Relaxed point defects in Te6Sn5 (P-1)

Each is one defect in a periodic cell, named by the atoms that it adds and removes. Nearby atoms may have rearranged, and its site needn't be the most stable one. Unless it was free, the lattice is the bulk crystal's, which may come from another functional.

One interstitial H atom (HSn20Te24), relaxed in r2SCAN with the lattice free:
45
Lattice="1.3341 6.2863 -12.0655 -7.9343 1.6267 12.2478 7.6231 1.3877 12.0705" pbc="T T T"
Sn 2.608 5.995 -7.602
Te 1.364 4.94 -5.042
Sn 3.875 5.845 -3.248
Sn -0.092 4.006 -2.018
Te 6.626 6.687 -1.79
Te -1.228 6.767 -1.77
Te 2.632 4.655 -0.781
Te -0.081 0.396 0.057
Te 1.218 7.79 0.524
Te -1.549 3.405 0.605
Sn 5.024 5.794 1.246
Sn -2.852 5.98 1.227
Sn 1.121 3.91 2.289
Te -0.298 6.953 2.825
Te 7.416 6.637 2.995
Sn -2.63 1.747 3.464
Te 3.675 4.79 3.789
Te -4.065 4.941 3.773
Sn 2.461 7.522 4.588
Te -0.159 2.805 4.803
Sn 6.383 5.476 5.515
Sn -1.386 5.548 5.69
Sn -5.197 3.601 6.709
Sn 2.535 3.445 6.82
Te 1.141 6.435 7.11
Sn -1.297 1.528 7.805
Te -2.659 4.437 8.154
Te 5.034 4.254 8.282
Sn 3.78 7.351 8.878
Te -6.39 2.502 9.143
Te 1.245 2.309 9.324
Sn -0.243 5.52 10.135
Sn 3.777 3.448 10.985
Sn -4.091 3.627 11.177
Te 2.486 6.106 11.349
H 1.711 8.205 12.027
Te -1.695 4.816 12.75
Te -5.588 2.824 13.746
Te 2.219 2.612 13.8
Sn 0.997 5.368 14.444
Sn -2.85 3.444 15.631
Te -0.315 4.328 16.972
Te 3.67 2.182 18.042
Te -4.112 2.314 18.132
Sn -1.44 3.081 19.958
